Relaxed structures from a DFT study of an adlayer of NH on Pt(111)

They can include metastable forms and reference structures, such as a clean host or a free molecule. Learned potentials proposed many of the starting structures, and made any amorphous part.

A slab (H18N18Pt76), relaxed in rev-vdW-DF2 with the first 38 atoms held:
112
Lattice="12.1874 0 0 -6.0937 10.5546 0 0 0 22.5" pbc="T T F"
Pt 0 0 6
Pt 4.811 0.555 6
Pt 9.622 1.111 6
Pt 2.245 1.667 6
Pt 7.056 2.222 6
Pt -0.321 2.777 6
Pt 4.49 3.333 6
Pt 9.301 3.889 6
Pt 1.924 4.444 6
Pt 6.735 5 6
Pt -0.641 5.555 6
Pt 4.169 6.111 6
Pt -3.207 6.666 6
Pt 1.604 7.222 6
Pt 6.414 7.777 6
Pt -0.962 8.333 6
Pt 3.849 8.888 6
Pt -3.528 9.444 6
Pt 1.283 9.999 6
Pt 3.207 0.37 8.283
Pt 8.018 0.926 8.283
Pt 0.641 1.481 8.283
Pt 5.452 2.037 8.283
Pt 10.263 2.592 8.283
Pt 2.886 3.148 8.283
Pt 7.697 3.703 8.283
Pt 0.321 4.259 8.283
Pt 5.132 4.814 8.283
Pt -2.245 5.37 8.283
Pt 2.566 5.925 8.283
Pt 7.377 6.481 8.283
Pt 0 7.036 8.283
Pt 4.811 7.592 8.283
Pt -2.566 8.147 8.283
Pt 2.245 8.703 8.283
Pt -5.132 9.258 8.283
Pt -0.321 9.814 8.283
Pt 4.49 10.369 8.283
Pt 1.594 0.202 10.59
Pt 6.399 0.719 10.568
Pt 11.244 1.271 10.582
Pt 3.861 1.919 10.618
Pt 8.67 2.365 10.577
Pt 1.326 3.018 10.615
Pt 6.089 3.533 10.565
Pt -1.276 4.053 10.558
Pt 3.571 4.704 10.589
Pt 8.302 5.171 10.603
Pt 0.994 5.743 10.563
Pt 5.749 6.305 10.587
Pt -1.615 6.834 10.564
Pt 3.242 7.386 10.586
Pt -4.19 7.966 10.55
Pt 0.661 8.48 10.597
Pt 5.441 9.034 10.594
Pt -1.952 9.637 10.586
Pt 2.897 10.152 10.552
Pt -0.627 5.538 12.746
Pt 4.784 0.569 12.787
Pt 9.641 1.028 12.798
Pt 2.248 1.684 12.795
Pt 7.041 2.209 12.754
Pt -0.301 2.77 12.775
Pt 4.49 3.492 12.846
Pt 9.302 3.847 12.759
Pt 2.046 4.551 12.845
Pt 6.634 5.016 12.816
Pt -3.232 6.662 12.759
Pt 1.695 7.158 12.812
Pt -0.973 8.325 12.762
Pt -3.591 9.406 12.803
Pt 1.295 9.977 12.76
Pt 6.073 10.494 12.81
Pt 6.279 7.667 12.881
Pt 3.869 8.708 12.882
N 8.005 0.913 13.943
N 5.432 2.073 13.936
N 7.686 3.69 13.919
N 0.361 4.269 13.932
N -2.241 5.343 13.916
N 0.007 7.021 13.917
N -0.326 9.81 13.941
N 3.18 0.356 13.965
N 0.633 1.453 13.955
N 10.274 2.557 13.958
N 2.895 3.162 13.97
N 7.38 6.455 13.965
N -2.573 8.127 13.957
N 2.229 8.688 13.962
N -5.214 9.163 13.989
N 4.484 10.24 13.988
Pt 4.385 6.598 14.238
N 5.191 4.827 14.28
N 2.542 5.974 14.279
H 7.735 3.609 14.949
H -0.083 6.994 14.947
H 3.209 0.406 14.997
H 7.985 0.899 14.978
H 0.632 1.502 14.988
H 5.503 2.009 14.966
H 10.281 2.605 14.992
H 2.9 3.18 15.002
H 0.253 4.286 14.962
H -2.22 5.323 14.951
H 7.391 6.418 14.993
H -2.579 8.111 14.992
H 2.194 8.668 14.99
H -5.202 9.259 15.016
H -0.326 9.782 14.975
H 4.54 10.314 15.015
H 5.555 4.363 15.131
H 1.955 5.926 15.13

A slab (H18N18Pt76), relaxed in rev-vdW-DF2 with the first 38 atoms held:
112
Lattice="12.1874 0 0 -6.0937 10.5546 0 0 0 22.5" pbc="T T F"
Pt 0 0 6
Pt 4.811 0.555 6
Pt 9.622 1.111 6
Pt 2.245 1.667 6
Pt 7.056 2.222 6
Pt -0.321 2.777 6
Pt 4.49 3.333 6
Pt 9.301 3.889 6
Pt 1.924 4.444 6
Pt 6.735 5 6
Pt -0.641 5.555 6
Pt 4.169 6.111 6
Pt -3.207 6.666 6
Pt 1.604 7.222 6
Pt 6.414 7.777 6
Pt -0.962 8.333 6
Pt 3.849 8.888 6
Pt -3.528 9.444 6
Pt 1.283 9.999 6
Pt 3.207 0.37 8.283
Pt 8.018 0.926 8.283
Pt 0.641 1.481 8.283
Pt 5.452 2.037 8.283
Pt 10.263 2.592 8.283
Pt 2.886 3.148 8.283
Pt 7.697 3.703 8.283
Pt 0.321 4.259 8.283
Pt 5.132 4.814 8.283
Pt -2.245 5.37 8.283
Pt 2.566 5.925 8.283
Pt 7.377 6.481 8.283
Pt 0 7.036 8.283
Pt 4.811 7.592 8.283
Pt -2.566 8.147 8.283
Pt 2.245 8.703 8.283
Pt -5.132 9.258 8.283
Pt -0.321 9.814 8.283
Pt 4.49 10.369 8.283
Pt 6.38 0.733 10.537
Pt 6.061 3.514 10.521
Pt 5.754 6.315 10.543
Pt 1.679 0.272 10.609
Pt 11.237 1.291 10.583
Pt 3.978 1.878 10.639
Pt 8.627 2.385 10.571
Pt -1.288 4.027 10.585
Pt 3.654 4.652 10.621
Pt 8.3 5.16 10.57
Pt 1.04 5.666 10.609
Pt -1.601 6.838 10.626
Pt 3.259 7.383 10.559
Pt -4.136 8.015 10.581
Pt 0.652 8.472 10.582
Pt 5.465 9.087 10.58
Pt -1.89 9.685 10.568
Pt 2.844 10.171 10.602
Pt 1.448 2.979 10.684
Pt 1.72 7.168 12.747
Pt 0.063 0.021 12.79
Pt 9.56 1.084 12.791
Pt 6.566 2.178 12.799
Pt -0.217 2.778 12.774
Pt 9.136 3.812 12.793
Pt 6.258 4.917 12.791
Pt -0.62 5.489 12.764
Pt -3.322 6.587 12.771
Pt 6.306 7.69 12.787
Pt -0.997 8.442 12.81
Pt -3.419 9.555 12.805
Pt 1.107 10.068 12.788
Pt 2.716 1.757 12.894
Pt 2.37 4.478 12.867
Pt 3.909 8.688 12.889
N 7.339 3.642 13.838
N 0.022 7.035 13.82
N 2.196 8.748 13.848
N 7.832 1.033 13.858
N 0.875 1.522 13.882
N 10.27 2.574 13.915
N 0.55 4.268 13.875
N -2.296 5.297 13.897
N 7.184 6.312 13.869
N -2.63 8.097 13.888
N -5.122 9.198 13.877
N 4.508 10.29 13.909
N 2.672 6.042 14.142
N -0.309 9.778 14.25
N 3.301 0.377 14.255
N 3.228 3.294 14.263
Pt 4.485 6.632 14.637
H 7.796 0.949 14.89
H 0.703 1.54 14.906
H 10.21 2.538 14.947
H 7.323 3.641 14.871
H 0.409 4.213 14.902
H -2.334 5.329 14.929
H 7.125 6.261 14.914
H 0.021 6.986 14.853
H -2.633 8.154 14.919
H 2.187 8.666 14.878
H -5.178 9.245 14.907
H 4.539 10.338 14.94
H 2.578 0.33 14.992
H 2.497 3.134 14.98
H 2.065 5.883 14.964
H 0.131 9.182 14.969
Pt 4.996 0.816 15.178
Pt 4.75 4.16 15.376
N 5.645 5.786 16.063
N 5.076 2.384 16.207
H 5.342 6.064 17.009
H 4.955 2.362 17.227

A slab (H18N18Pt76), relaxed in rev-vdW-DF2 with the first 38 atoms held:
112
Lattice="12.1874 0 0 -6.0937 10.5546 0 0 0 22.5" pbc="T T F"
Pt 0 0 6
Pt 4.811 0.555 6
Pt 9.622 1.111 6
Pt 2.245 1.667 6
Pt 7.056 2.222 6
Pt -0.321 2.777 6
Pt 4.49 3.333 6
Pt 9.301 3.889 6
Pt 1.924 4.444 6
Pt 6.735 5 6
Pt -0.641 5.555 6
Pt 4.169 6.111 6
Pt -3.207 6.666 6
Pt 1.604 7.222 6
Pt 6.414 7.777 6
Pt -0.962 8.333 6
Pt 3.849 8.888 6
Pt -3.528 9.444 6
Pt 1.283 9.999 6
Pt 3.207 0.37 8.283
Pt 8.018 0.926 8.283
Pt 0.641 1.481 8.283
Pt 5.452 2.037 8.283
Pt 10.263 2.592 8.283
Pt 2.886 3.148 8.283
Pt 7.697 3.703 8.283
Pt 0.321 4.259 8.283
Pt 5.132 4.814 8.283
Pt -2.245 5.37 8.283
Pt 2.566 5.925 8.283
Pt 7.377 6.481 8.283
Pt 0 7.036 8.283
Pt 4.811 7.592 8.283
Pt -2.566 8.147 8.283
Pt 2.245 8.703 8.283
Pt -5.132 9.258 8.283
Pt -0.321 9.814 8.283
Pt 4.49 10.369 8.283
Pt 1.622 0.16 10.582
Pt 6.427 0.809 10.618
Pt 11.236 1.253 10.577
Pt 3.892 1.907 10.616
Pt 8.656 2.422 10.565
Pt 1.29 2.942 10.558
Pt 6.137 3.593 10.59
Pt -1.318 4.06 10.604
Pt 3.561 4.631 10.563
Pt 8.315 5.194 10.587
Pt 0.951 5.723 10.564
Pt 5.807 6.275 10.586
Pt -1.624 6.855 10.55
Pt 3.225 7.369 10.597
Pt -4.182 7.922 10.594
Pt 0.613 8.527 10.587
Pt 5.462 9.041 10.552
Pt -1.934 9.647 10.591
Pt 2.87 10.163 10.568
Pt 1.94 4.427 12.746
Pt 4.815 0.574 12.796
Pt 9.607 1.099 12.754
Pt 2.264 1.661 12.776
Pt 7.057 2.381 12.848
Pt -0.32 2.735 12.76
Pt 4.612 3.44 12.846
Pt 9.2 3.906 12.816
Pt -0.665 5.552 12.759
Pt 4.261 6.048 12.813
Pt 1.592 7.215 12.762
Pt -1.025 8.296 12.804
Pt 3.86 8.867 12.76
Pt -3.549 9.383 12.811
Pt 1.256 10.013 12.788
Pt 6.114 10.473 12.799
Pt -3.342 6.557 12.881
Pt 6.434 7.599 12.881
N 7.999 0.962 13.937
N 10.252 2.579 13.92
N 2.926 3.158 13.934
N 0.326 4.234 13.914
N 2.572 5.911 13.917
N 2.239 8.7 13.942
N 4.477 10.359 13.942
N 3.199 0.344 13.954
N 0.652 1.447 13.961
N 5.461 2.052 13.972
N -2.241 5.344 13.964
N -0.006 7.017 13.958
N 4.795 7.578 13.962
N -2.649 8.053 13.989
N -5.138 9.13 13.989
N -0.348 9.8 13.966
Pt 6.951 5.489 14.238
N 7.757 3.718 14.281
N 5.108 4.864 14.279
H 10.301 2.496 14.95
H 0.347 4.215 14.949
H 2.481 5.884 14.947
H 3.199 0.392 14.987
H 8.074 0.896 14.968
H 0.661 1.497 14.995
H 5.466 2.072 15.003
H 2.815 3.177 14.963
H -2.232 5.309 14.992
H -0.011 7 14.992
H 4.762 7.558 14.99
H -2.637 8.148 15.016
H 2.239 8.671 14.976
H -5.082 9.206 15.016
H -0.319 9.852 14.999
H 4.455 10.347 14.977
H 8.122 3.256 15.132
H 4.52 4.817 15.129

A slab (H19N19Pt76), relaxed in rev-vdW-DF2 with the first 38 atoms held:
114
Lattice="12.1874 0 0 -6.0937 10.5546 0 0 0 22.5" pbc="T T F"
Pt 0 0 6
Pt 4.811 0.555 6
Pt 9.622 1.111 6
Pt 2.245 1.667 6
Pt 7.056 2.222 6
Pt -0.321 2.777 6
Pt 4.49 3.333 6
Pt 9.301 3.889 6
Pt 1.924 4.444 6
Pt 6.735 5 6
Pt -0.641 5.555 6
Pt 4.169 6.111 6
Pt -3.207 6.666 6
Pt 1.604 7.222 6
Pt 6.414 7.777 6
Pt -0.962 8.333 6
Pt 3.849 8.888 6
Pt -3.528 9.444 6
Pt 1.283 9.999 6
Pt 3.207 0.37 8.283
Pt 8.018 0.926 8.283
Pt 0.641 1.481 8.283
Pt 5.452 2.037 8.283
Pt 10.263 2.592 8.283
Pt 2.886 3.148 8.283
Pt 7.697 3.703 8.283
Pt 0.321 4.259 8.283
Pt 5.132 4.814 8.283
Pt -2.245 5.37 8.283
Pt 2.566 5.925 8.283
Pt 7.377 6.481 8.283
Pt 0 7.036 8.283
Pt 4.811 7.592 8.283
Pt -2.566 8.147 8.283
Pt 2.245 8.703 8.283
Pt -5.132 9.258 8.283
Pt -0.321 9.814 8.283
Pt 4.49 10.369 8.283
Pt 1.607 0.18 10.58
Pt 6.417 0.736 10.579
Pt 11.228 1.291 10.58
Pt 3.852 1.847 10.579
Pt 8.663 2.402 10.579
Pt 1.286 2.958 10.58
Pt 6.097 3.514 10.58
Pt -1.279 4.069 10.58
Pt 3.531 4.624 10.579
Pt 8.342 5.179 10.58
Pt 0.966 5.735 10.58
Pt 5.776 6.291 10.579
Pt -1.601 6.846 10.58
Pt 3.21 7.402 10.579
Pt -4.166 7.957 10.58
Pt 0.645 8.513 10.58
Pt 5.456 9.068 10.58
Pt -1.921 9.624 10.58
Pt 2.89 10.18 10.58
Pt 4.812 0.551 12.797
Pt 9.623 1.107 12.798
Pt 2.247 1.662 12.797
Pt 7.057 2.217 12.797
Pt -0.319 2.772 12.797
Pt 4.492 3.328 12.797
Pt 9.303 3.883 12.797
Pt 1.926 4.439 12.797
Pt 6.737 4.995 12.797
Pt -0.64 5.55 12.797
Pt 4.171 6.106 12.796
Pt -3.206 6.661 12.797
Pt 1.605 7.217 12.796
Pt 6.416 7.772 12.797
Pt -0.96 8.328 12.797
Pt 3.85 8.883 12.796
Pt -3.526 9.439 12.797
Pt 1.284 9.995 12.797
Pt 6.095 10.55 12.796
N 3.208 0.365 13.986
N 8.019 0.921 13.987
N 0.643 1.476 13.985
N 5.453 2.032 13.986
N 10.264 2.587 13.988
N 2.888 3.142 13.986
N 7.698 3.698 13.984
N 0.322 4.253 13.985
N 5.132 4.809 13.986
N -2.244 5.365 13.985
N 2.567 5.92 13.985
N 7.377 6.476 13.988
N 0.001 7.031 13.986
N 4.812 7.587 13.985
N -2.564 8.142 13.985
N 2.246 8.698 13.985
N -5.131 9.253 13.985
N -0.319 9.809 13.985
N 4.491 10.364 13.985
H 3.207 0.365 15.02
H 8.017 0.919 15.021
H 0.642 1.475 15.02
H 5.452 2.031 15.02
H 10.263 2.586 15.022
H 2.886 3.142 15.021
H 7.697 3.696 15.018
H 0.321 4.252 15.019
H 5.13 4.808 15.02
H -2.245 5.363 15.019
H 2.566 5.919 15.02
H 7.375 6.475 15.022
H 0.001 7.03 15.021
H 4.811 7.585 15.019
H -2.566 8.141 15.019
H 2.245 8.697 15.019
H -5.132 9.252 15.019
H -0.321 9.808 15.02
H 4.489 10.363 15.019
